Relaxed structures: P-3m1 CaMg2N2(0001) on Fm-3m CsH(100)

9 cells of CaMg2N2(0001) on 5 of CsH(100), with [1-100] along [001]; the film is strained by +3.5% and −0.4% in the plane and −0.8% along its normal. The learned potential PET-MAD placed the film on the substrate, for up to three pairs of terminations. DFT then relaxed up to 6 Å on each side of the interface, with the rest of the substrate held and the rest of the film rigid, and the same atoms of each slab alone.

The interface (27 Ca, 30 Cs, 30 H, 54 Mg and 54 N atoms), relaxed in r2SCAN+rVV10:
195
Lattice="4.4652 4.4652 0 -13.3955 8.9303 0 0 0 48" pbc="T T F"
Cs -2.233 2.231 6.545
Cs 2.232 2.23 6.545
Cs -6.698 6.696 6.545
Cs -2.233 6.696 6.545
Cs -6.698 11.161 6.545
H -4.47 4.459 6.61
H -0.005 4.459 6.61
H 4.46 4.459 6.61
H -8.935 8.924 6.61
H -4.47 8.924 6.61
H -2.241 2.231 9.686
H 2.224 2.231 9.686
Cs -4.454 4.474 9.699
Cs 0.012 4.474 9.699
H -6.706 6.696 9.686
H -2.241 6.696 9.686
Cs -13.384 8.939 9.699
Cs -8.919 8.939 9.699
Cs -4.454 8.939 9.699
H -6.706 11.161 9.686
H 0 0 12.865
Cs -2.233 2.233 12.865
Cs 2.233 2.233 12.865
H -4.465 4.465 12.865
H 0 4.465 12.865
Cs -6.698 6.698 12.865
Cs -2.233 6.698 12.865
H -8.93 8.93 12.865
H -4.465 8.93 12.865
Cs -6.698 11.163 12.865
Cs 0 0 16.022
H -2.233 2.233 16.022
H 2.233 2.233 16.022
Cs -4.465 4.465 16.022
Cs 0 4.465 16.022
H -6.698 6.698 16.022
H -2.233 6.698 16.022
Cs -8.93 8.93 16.022
Cs -4.465 8.93 16.022
H -6.698 11.163 16.022
Cs -2.257 2.222 19.045
H -4.535 4.489 19.105
H -0.022 4.453 19.122
H -8.923 13.337 19.105
Cs 2.189 2.233 19.247
H -8.971 8.915 19.2
H -4.494 8.902 19.199
Cs -6.722 6.67 19.279
Cs -2.242 6.669 19.252
Cs -6.738 11.153 19.279
H -2.275 2.231 21.922
Cs -0.027 4.461 22.231
Cs -0.141 0.12 22.275
Cs -4.384 4.368 22.277
Cs -4.453 8.854 22.361
Cs -9.046 8.982 22.36
H -2.382 6.721 22.736
H -11.187 11.057 22.732
H -6.521 6.38 22.763
H -7.061 11.386 22.764
Mg -2.577 6.827 24.921
Mg -11.093 10.878 24.919
Mg -6.188 5.963 24.957
Mg -7.494 11.733 24.961
Mg -1.214 0.935 25.26
Mg -3.596 3.315 25.266
Mg -0.198 4.333 25.363
Mg -8.586 8.282 25.36
Mg -5.178 9.34 25.356
N -5.599 3.899 25.616
N -4.611 7.354 25.642
N -10.571 8.847 25.646
N -9.56 12.325 25.612
N 0.31 2.361 25.734
N -2.169 4.838 25.74
N 1.279 5.809 25.815
N -8.141 6.318 25.806
N -7.142 9.783 25.81
Ca -4.132 5.442 27.191
Ca -3.049 8.833 27.23
Ca -12.484 9.328 27.189
Ca -9.092 10.411 27.233
Ca 1.859 3.834 27.339
Ca -0.696 6.387 27.343
Ca -1.654 2.875 27.436
Ca -10.119 6.861 27.395
Ca -6.598 7.806 27.393
N -1.118 0.939 28.913
N -3.591 3.412 28.914
N -0.134 4.396 28.906
N -6.058 5.912 28.91
N -2.579 6.91 28.906
N -8.558 8.367 28.912
N -5.093 9.368 28.912
N -11.015 10.882 28.906
N -7.548 11.867 28.91
Mg 0.379 2.389 29.468
Mg -5.572 3.929 29.467
Mg -2.141 4.908 29.468
Mg 1.339 5.868 29.472
Mg -8.073 6.357 29.466
Mg -4.57 7.383 29.464
Mg -10.543 8.89 29.464
Mg -7.103 9.851 29.466
Mg -9.532 12.354 29.467
Mg -1.099 0.95 31.142
Mg -3.58 3.43 31.142
Mg -0.107 4.423 31.142
Mg -6.06 5.911 31.142
Mg -2.588 6.903 31.142
Mg -8.541 8.392 31.142
Mg -5.068 9.384 31.142
Mg -11.022 10.872 31.142
Mg -7.549 11.865 31.142
N 0.372 2.422 31.696
N -5.581 3.91 31.696
N -2.108 4.902 31.696
N 1.364 5.895 31.696
N -8.062 6.391 31.696
N -4.589 7.383 31.696
N -10.543 8.872 31.696
N -7.07 9.864 31.696
N -9.55 12.345 31.696
Ca -1.601 2.928 33.301
Ca 1.872 3.921 33.301
Ca -4.082 5.409 33.301
Ca -0.609 6.401 33.301
Ca -10.035 6.897 33.301
Ca -6.562 7.889 33.301
Ca -3.089 8.882 33.301
Ca -12.516 9.378 33.301
Ca -9.043 10.37 33.301
N -1.093 0.956 34.906
N -3.574 3.437 34.906
N -0.101 4.429 34.906
N -6.054 5.918 34.906
N -2.581 6.91 34.906
N -8.535 8.398 34.906
N -5.062 9.39 34.906
N -11.015 10.879 34.906
N -7.543 11.871 34.906
Mg 0.379 2.428 35.46
Mg -5.575 3.916 35.46
Mg -2.102 4.908 35.46
Mg 1.371 5.901 35.46
Mg -8.055 6.397 35.46
Mg -4.582 7.389 35.46
Mg -10.536 8.877 35.46
Mg -7.063 9.87 35.46
Mg -9.544 12.35 35.46
Mg -1.084 0.963 37.129
Mg -3.565 3.444 37.129
Mg -0.092 4.436 37.129
Mg -6.045 5.925 37.129
Mg -2.572 6.917 37.129
Mg -8.526 8.405 37.129
Mg -5.053 9.398 37.129
Mg -11.007 10.886 37.129
Mg -7.534 11.878 37.129
N 0.387 2.435 37.67
N -5.566 3.923 37.67
N -2.093 4.915 37.67
N 1.38 5.908 37.67
N -8.047 6.404 37.67
N -4.574 7.396 37.67
N -10.527 8.884 37.67
N -7.055 9.877 37.67
N -9.535 12.357 37.67
Ca -1.552 2.973 39.284
Ca 1.921 3.965 39.284
Ca -4.033 5.454 39.284
Ca -0.56 6.446 39.284
Ca -9.986 6.942 39.284
Ca -6.513 7.934 39.284
Ca -3.04 8.927 39.284
Ca -12.467 9.423 39.284
Ca -8.994 10.415 39.284
N -1.029 1.017 40.878
N -3.51 3.498 40.878
N -0.037 4.49 40.878
N -5.99 5.978 40.878
N -2.517 6.971 40.878
N -8.471 8.459 40.878
N -4.998 9.451 40.878
N -10.952 10.94 40.878
N -7.479 11.932 40.878
Mg 0.453 2.5 41.456
Mg -5.501 3.988 41.456
Mg -2.028 4.981 41.456
Mg 1.445 5.973 41.456
Mg -7.981 6.469 41.456
Mg -4.508 7.461 41.456
Mg -10.462 8.95 41.456
Mg -6.989 9.942 41.456
Mg -9.47 12.423 41.456

The strained slab of P-3m1 CaMg2N2(0001) alone (27 Ca, 54 Mg and 54 N atoms), relaxed in r2SCAN+rVV10:
135
Lattice="4.4652 4.4652 0 -13.3955 8.9303 0 0 0 30.24" pbc="T T F"
Mg -1.18 0.873 6.96
Mg -3.66 3.354 6.96
Mg -0.188 4.346 6.96
Mg -6.141 5.835 6.96
Mg -2.668 6.827 6.96
Mg -8.622 8.315 6.96
Mg -5.149 9.307 6.96
Mg -11.102 10.796 6.96
Mg -7.63 11.788 6.96
N 0.304 2.357 7.551
N -5.649 3.846 7.551
N -2.177 4.838 7.551
N 1.296 5.83 7.55
N -8.13 6.326 7.551
N -4.657 7.319 7.551
N -10.611 8.807 7.551
N -7.138 9.799 7.551
N -9.618 12.28 7.551
Ca -1.65 2.884 9.13
Ca 1.823 3.876 9.129
Ca -4.131 5.364 9.129
Ca -0.658 6.357 9.129
Ca -10.085 6.853 9.13
Ca -6.612 7.845 9.129
Ca -3.139 8.837 9.129
Ca -12.566 9.333 9.129
Ca -9.092 10.325 9.129
N -1.114 0.939 10.734
N -3.595 3.419 10.734
N -0.122 4.412 10.734
N -6.076 5.9 10.734
N -2.603 6.892 10.734
N -8.556 8.381 10.734
N -5.083 9.373 10.734
N -11.037 10.861 10.734
N -7.564 11.854 10.734
Mg 0.36 2.413 11.287
Mg -5.594 3.901 11.287
Mg -2.121 4.893 11.287
Mg 1.352 5.886 11.287
Mg -8.075 6.382 11.287
Mg -4.602 7.374 11.287
Mg -10.555 8.862 11.287
Mg -7.082 9.855 11.287
Mg -9.563 12.335 11.287
Mg -1.105 0.947 12.961
Mg -3.586 3.428 12.961
Mg -0.113 4.42 12.961
Mg -6.066 5.909 12.961
Mg -2.594 6.901 12.961
Mg -8.547 8.389 12.961
Mg -5.074 9.382 12.961
Mg -11.028 10.87 12.961
Mg -7.555 11.862 12.961
N 0.366 2.42 13.516
N -5.587 3.908 13.516
N -2.114 4.9 13.516
N 1.358 5.892 13.516
N -8.068 6.388 13.516
N -4.595 7.381 13.516
N -10.549 8.869 13.516
N -7.076 9.861 13.516
N -9.556 12.342 13.516
Ca -1.607 2.926 15.12
Ca 1.866 3.918 15.12
Ca -4.088 5.407 15.12
Ca -0.615 6.399 15.12
Ca -10.041 6.895 15.12
Ca -6.568 7.887 15.12
Ca -3.095 8.879 15.12
Ca -12.522 9.376 15.12
Ca -9.049 10.368 15.12
N -1.099 0.954 16.725
N -3.58 3.434 16.725
N -0.107 4.427 16.725
N -6.06 5.915 16.725
N -2.587 6.907 16.725
N -8.541 8.396 16.725
N -5.068 9.388 16.725
N -11.021 10.876 16.725
N -7.549 11.869 16.725
Mg 0.373 2.425 17.279
Mg -5.581 3.914 17.279
Mg -2.108 4.906 17.279
Mg 1.365 5.898 17.279
Mg -8.061 6.394 17.279
Mg -4.588 7.386 17.279
Mg -10.542 8.875 17.279
Mg -7.069 9.867 17.279
Mg -9.55 12.348 17.279
Mg -1.09 0.961 18.949
Mg -3.571 3.442 18.949
Mg -0.098 4.434 18.949
Mg -6.051 5.922 18.949
Mg -2.578 6.915 18.949
Mg -8.532 8.403 18.949
Mg -5.059 9.395 18.949
Mg -11.013 10.884 18.949
Mg -7.54 11.876 18.949
N 0.381 2.432 19.489
N -5.572 3.921 19.489
N -2.099 4.913 19.489
N 1.374 5.905 19.489
N -8.053 6.401 19.489
N -4.58 7.394 19.489
N -10.534 8.882 19.489
N -7.061 9.874 19.489
N -9.541 12.355 19.489
Ca -1.558 2.971 21.103
Ca 1.915 3.963 21.103
Ca -4.039 5.451 21.103
Ca -0.566 6.444 21.103
Ca -9.992 6.94 21.103
Ca -6.519 7.932 21.103
Ca -3.046 8.924 21.103
Ca -12.473 9.42 21.103
Ca -9 10.412 21.103
N -1.035 1.015 22.697
N -3.516 3.495 22.697
N -0.043 4.487 22.697
N -5.996 5.976 22.697
N -2.523 6.968 22.697
N -8.477 8.457 22.697
N -5.004 9.449 22.697
N -10.958 10.937 22.697
N -7.485 11.93 22.697
Mg 0.447 2.498 23.276
Mg -5.507 3.986 23.276
Mg -2.034 4.978 23.276
Mg 1.439 5.97 23.276
Mg -7.987 6.466 23.276
Mg -4.514 7.459 23.276
Mg -10.468 8.947 23.276
Mg -6.995 9.939 23.276
Mg -9.476 12.42 23.276
